Relaxed surfaces of HfLu2K2O6 (C2/m)

Miller indices refer to the conventional cell with roughly a = 5.7 Å, b = 9.9 Å, c = 6.7 Å, beta = 106.7°. A slab's termination, or an adsorbate's site, needn't be the most stable one. Unless it was free, the lattice is the bulk crystal's, which may come from another functional.

A (131) slab (5 Hf, 10 K, 10 Lu and 30 O atoms), relaxed in r2SCAN:
55
Lattice="8.0463 0 0 -4.0577 9.054 0 0 0 25.9664" pbc="T T F"
K 2.154 0.764 7.724
O 7.247 1.618 7.842
K 0.604 4.16 7.836
O 4.603 7.619 7.924
O 6.027 4.436 8.069
Lu 4.179 5.557 8.192
Lu 2.733 8.56 8.193
O 4.766 0.531 8.346
Hf 5.511 2.511 8.348
O 3.505 3.313 8.269
O 2.075 6.382 8.422
O 5.349 2.477 10.323
O 3.921 5.494 10.297
O 2.613 8.378 10.326
Lu 4.655 0.293 10.52
Lu 3.23 3.32 10.476
Hf 1.974 6.364 10.494
K -2.711 7.937 10.545
O 1.333 4.396 10.717
K -1.376 4.901 10.651
O 0.056 7.223 10.785
O 2.682 1.206 10.86
O 1.973 6.382 12.636
O 4.608 0.377 12.74
O 3.298 3.222 12.727
Hf 2.686 1.239 12.983
K 6.023 2.738 12.992
Lu 1.339 4.259 12.959
Lu -0.025 7.273 13.008
K 3.337 8.793 12.974
O 0.763 2.101 13.226
O -1.984 8.31 13.24
O -0.659 5.149 13.331
O 2.69 1.272 15.107
O 1.258 4.309 15.182
O -0.019 7.136 15.249
K 2.689 6.631 15.316
Lu 0.717 2.185 15.446
K 4.025 3.595 15.422
Hf -0.66 5.168 15.472
Lu -1.916 8.211 15.491
O 0.023 0.001 15.643
O -1.299 3.153 15.641
O -2.607 6.038 15.669
O -0.761 5.15 17.545
O 0.606 1.947 17.62
Hf 3.849 9.021 17.619
O -2.192 8.219 17.698
Lu 6.627 2.972 17.773
Lu 5.181 5.974 17.774
O 3.333 7.096 17.897
O 4.758 3.913 18.043
O 6.171 0.86 18.124
K 0.71 7.371 18.131
K 3.217 1.714 18.243

A (001) slab (2 Hf, 4 K, 4 Lu and 12 O atoms), relaxed in r2SCAN:
22
Lattice="5.7097 0 0 -2.8269 4.9608 0 0 0 28.1215" pbc="T T F"
K 4.713 1.696 8.057
O 3.895 0.04 9.839
O 0.861 1.583 9.841
O 3.776 3.363 9.844
Hf 5.7 0.005 10.918
Lu 2.819 1.664 10.926
Lu 0.013 3.324 10.917
O 4.766 1.582 12.004
O 1.964 3.422 12.005
O -1.018 4.945 11.999
K 3.802 0.014 14.064
K -1.877 3.298 14.058
O 2.868 1.73 16.118
O 0.116 3.328 16.122
O 2.844 4.851 16.116
Lu -0.894 1.648 17.196
Hf 1.935 3.307 17.203
Lu -0.915 4.949 17.204
O 1.064 1.729 18.28
O 3.74 3.272 18.283
O 1.032 4.91 18.278
K 2.922 1.616 20.064

A (10-1) slab (5 Hf, 10 K, 10 Lu and 30 O atoms), relaxed in r2SCAN:
55
Lattice="7.3568 0 0 0 9.8733 0 0 0 26.0685" pbc="T T F"
O 4.455 0 7.771
K 2.155 1.899 7.825
K 2.155 7.975 7.825
O 4.46 3.365 8.086
O 4.46 6.508 8.086
Lu 5.717 1.629 8.278
Hf 5.722 4.937 8.332
Lu 5.717 8.244 8.278
O 7.177 3.361 8.359
O 7.177 6.513 8.359
O 7.334 0 8.452
O 5.843 4.937 10.304
O 5.983 1.575 10.397
O 5.983 8.299 10.397
Hf 0.096 0 10.522
K 3.65 3.245 10.643
Lu 0.042 3.294 10.56
Lu 0.042 6.579 10.56
K 3.65 6.629 10.643
O 1.422 1.602 10.773
O 1.422 8.271 10.773
O 1.494 4.937 10.94
O 0.033 0 12.638
O 0.11 3.342 12.816
O 0.11 6.531 12.816
Lu 1.494 1.626 13.034
K 5.172 1.625 13.034
Hf 1.494 4.937 13.034
Lu 1.494 8.247 13.034
K 5.172 8.248 13.034
O 2.877 3.342 13.253
O 2.877 6.531 13.253
O 2.955 0 13.431
O 1.494 4.937 15.129
O 1.566 1.602 15.296
O 1.566 8.271 15.296
K 6.695 3.245 15.426
K 6.695 6.629 15.426
Hf 2.892 0 15.546
Lu 2.945 3.294 15.509
Lu 2.945 6.579 15.509
O 4.362 1.575 15.672
O 4.362 8.299 15.672
O 4.502 4.937 15.764
O 3.01 0 17.617
O 3.167 3.361 17.709
Hf 4.622 4.937 17.737
O 3.167 6.513 17.709
Lu 4.628 1.629 17.791
Lu 4.628 8.244 17.791
O 5.884 3.365 17.982
O 5.884 6.508 17.982
K 0.833 1.899 18.243
K 0.833 7.975 18.243
O 5.89 0 18.298

A (130) slab (4 Hf, 8 K, 8 Lu and 24 O atoms), relaxed in r2SCAN:
44
Lattice="6.5638 0 0 2.5002 9.6015 0 0 0 26.8726" pbc="T T F"
K 5.47 8.582 7.813
O 3.1 7.897 8.392
O 2.396 4.514 8.473
O 1.607 1.116 8.643
Lu 1.038 3.138 9.217
Lu 1.847 6.355 9.241
Hf 2.642 9.566 9.391
O 5.801 1.81 9.935
O 7.477 8.43 9.93
O 6.716 5.065 10.063
K 4.287 4.16 10.258
K 3.339 0.906 10.694
O 1.629 3.032 11.264
O 2.429 6.129 11.29
O 3.295 9.381 11.253
Hf 7.426 4.884 11.991
Lu 8.131 8.086 12.018
Lu 6.507 1.727 12.05
O 5.875 3.696 12.743
O 6.643 6.685 12.794
O 4.925 0.386 12.886
K 4.156 5.713 13.348
K 4.907 8.965 13.525
O 1.639 4.691 13.987
O 0.688 1.38 14.13
O 2.421 7.993 14.079
Lu 6.62 3.35 14.823
Hf 5.701 0.193 14.881
Lu 7.497 6.592 14.855
O 4.935 2.045 15.609
O 5.769 5.297 15.62
O 6.635 8.549 15.582
K 3.224 4.17 16.179
K 2.277 0.916 16.615
O 6.412 0.011 16.809
O 7.327 3.266 16.938
O 8.15 6.248 16.943
Hf 6.422 5.112 17.482
Lu 7.217 8.322 17.631
Lu 5.525 1.938 17.656
O 4.957 3.96 18.23
O 4.168 0.562 18.4
O 5.964 6.781 18.481
K 3.594 6.095 19.059

A (31-2) slab (6 Hf, 12 K, 12 Lu and 36 O atoms), relaxed in r2SCAN:
66
Lattice="8.0463 0 0 0.697 12.293 0 0 0 26.1972" pbc="T T F"
O 6.988 11.818 7.736
K 7.538 4.952 8.144
Lu 6.938 9.735 8.153
O 6.963 7.597 8.425
O 7.955 2.126 8.515
Hf 7.914 0.129 8.754
O 2.071 4.716 8.827
K 1.662 7.618 8.791
O 0.739 10.2 8.942
Lu 1.827 2.671 9.334
O 1.841 0.41 9.426
K 4.466 0.168 9.626
O 4.125 7.251 9.735
Lu 3.839 5.139 9.918
O 6.124 9.714 10.061
O 3.923 2.868 10.174
Hf 6.063 7.484 10.262
O 6.005 5.421 10.54
O 7.339 0.059 10.637
K 6.617 2.756 10.732
Lu 8.099 10.081 11.059
O 8.017 7.94 11.271
O 1.397 2.57 11.422
Lu 1.341 0.344 11.605
O 3.363 4.984 11.973
K 2.764 7.816 11.974
O 2.01 10.471 12.019
Hf 3.394 2.848 12.182
O 3.331 0.763 12.414
O 5.48 7.6 12.355
K 4.783 10.353 12.398
Lu 5.416 5.449 12.818
O 5.287 3.212 12.994
O 7.514 10.134 13.203
Lu 7.385 7.897 13.379
O 0.727 0.29 13.783
K 8.018 2.993 13.799
O 7.321 5.746 13.842
Hf 1.36 10.498 14.015
O 2.744 2.875 14.179
K 1.991 5.53 14.223
O 1.392 8.362 14.224
Lu 2.716 0.709 14.592
O 3.358 10.776 14.775
O 4.784 5.406 14.926
Lu 4.702 3.265 15.138
K 6.184 10.59 15.465
O 4.765 0.994 15.56
O 6.796 7.925 15.657
Hf 6.738 5.862 15.935
O 0.832 10.478 16.024
O 6.677 3.632 16.136
Lu 0.916 8.207 16.279
O 0.63 6.095 16.462
K 7.638 0.885 16.571
O 2.217 0.643 16.771
Lu 2.928 10.675 16.863
O 4.016 3.146 17.255
Hf 4.19 0.924 17.443
K 3.092 5.728 17.406
O 2.683 8.63 17.37
O 4.846 11.22 17.682
O 5.838 5.749 17.772
Lu 5.863 3.611 18.045
K 5.263 8.394 18.053
O 5.813 1.528 18.461

A (20-1) slab (4 Hf, 8 K, 8 Lu and 24 O atoms), relaxed in r2SCAN:
44
Lattice="8.0463 0 0 -1.9888 7.7967 0 0 0 26.9028" pbc="T T F"
O 7.604 0.343 8.322
K 5.68 1.843 8.309
O 1.405 3.16 8.642
O 3.344 5.652 8.639
Lu 1.243 1.129 9.248
Lu 5.271 6.312 9.247
Hf 3.126 3.822 9.361
O 3.36 1.717 9.898
O 5.225 4.117 9.899
O -0.671 6.773 10.122
K -0.148 4.146 10.486
K 2.004 6.915 10.483
O 2.654 4.19 11.237
O 0.695 1.47 11.306
O 4.805 6.76 11.306
Lu 2.727 2.066 12.036
Lu 4.73 4.644 12.036
Hf -1.277 7.244 12.017
O 2.609 0.002 12.754
O 6.7 5.268 12.754
O 4.68 2.615 12.927
K -0.607 2.628 13.452
K 3.361 7.735 13.451
O -1.925 7.747 13.976
O 2.134 2.564 14.149
O 4.101 5.095 14.148
Lu 2.017 0.5 14.866
Hf 4.032 3.119 14.886
Lu 6.072 5.719 14.867
O 4.049 1.096 15.596
O 5.996 3.603 15.597
O 0.101 6.173 15.666
K 0.751 3.447 16.42
K 2.903 6.217 16.417
O 3.426 3.589 16.781
O 1.383 0.849 17.005
O 5.577 6.246 17.004
Hf -0.371 6.541 17.542
Lu 3.501 1.437 17.655
Lu 5.53 4.05 17.655
O -0.589 4.711 18.264
O 1.35 7.203 18.26
K 7.11 0.723 18.594
O 5.186 2.223 18.581

A (120) slab (6 Hf, 12 K, 12 Lu and 36 O atoms), relaxed in r2SCAN:
66
Lattice="6.5638 0 0 3.3336 14.7664 0 0 0 27.2031" pbc="T T F"
K 6.429 13.566 8
O 1.488 1.09 8.158
Lu 7.161 3.051 8.556
O 4.074 12.908 8.612
K 4.703 6.904 8.75
O 6.562 5.054 8.89
Hf 3.53 14.718 9.237
O 3.325 9.551 9.276
O 5.739 1.841 9.438
Lu 2.783 11.545 9.69
O 8.378 13.713 9.908
O 2.468 6.419 10.049
K 3.327 1.488 10.28
Lu 8.415 8.454 10.305
O 1.492 3.333 10.383
Hf 7.43 5.385 10.704
O 7.589 10.518 10.692
O 0.826 0.177 11.084
O 6.573 7.292 11.091
K 5.104 9.627 11.31
Lu 6.469 2.277 11.563
O 3.291 11.76 11.741
O 5.926 4.296 11.876
K 4.084 6.109 12.076
Lu 8.96 13.819 12.065
O 2.452 8.738 12.298
O 4.905 1.066 12.568
Hf 8.26 10.671 12.651
O 1.593 5.571 12.806
O 7.481 12.605 13.097
K 2.411 0.156 13.313
Lu 7.301 7.509 13.276
O 0.699 2.267 13.616
O 6.698 9.677 13.587
Lu 6.66 4.434 13.927
K 4.987 11.787 13.89
O 3.25 14.105 14.106
O 5.804 6.373 14.397
Hf 5.701 1.272 14.552
O 2.493 10.878 14.635
O 4.945 3.205 14.905
K 3.314 5.835 15.127
Lu 8.334 12.891 15.138
O 8.035 7.648 15.327
O 4.106 0.184 15.463
Lu 7.492 9.666 15.64
K 2.293 2.316 15.893
O 7.388 4.652 16.112
O 6.572 11.767 16.12
O 6.372 1.426 16.511
Hf 6.531 6.559 16.499
O 5.905 8.61 16.82
Lu 5.546 3.49 16.898
K 4.07 10.456 16.923
O 4.929 5.524 17.154
O 8.917 12.997 17.295
Lu 4.614 0.399 17.513
O 8.222 10.103 17.765
O 4.072 2.392 17.927
Hf 7.201 11.992 17.966
O 7.399 6.89 18.313
K 2.694 5.04 18.453
Lu 6.8 8.893 18.647
O 6.656 13.802 18.592
O 5.91 10.853 19.045
K 4.302 13.144 19.203
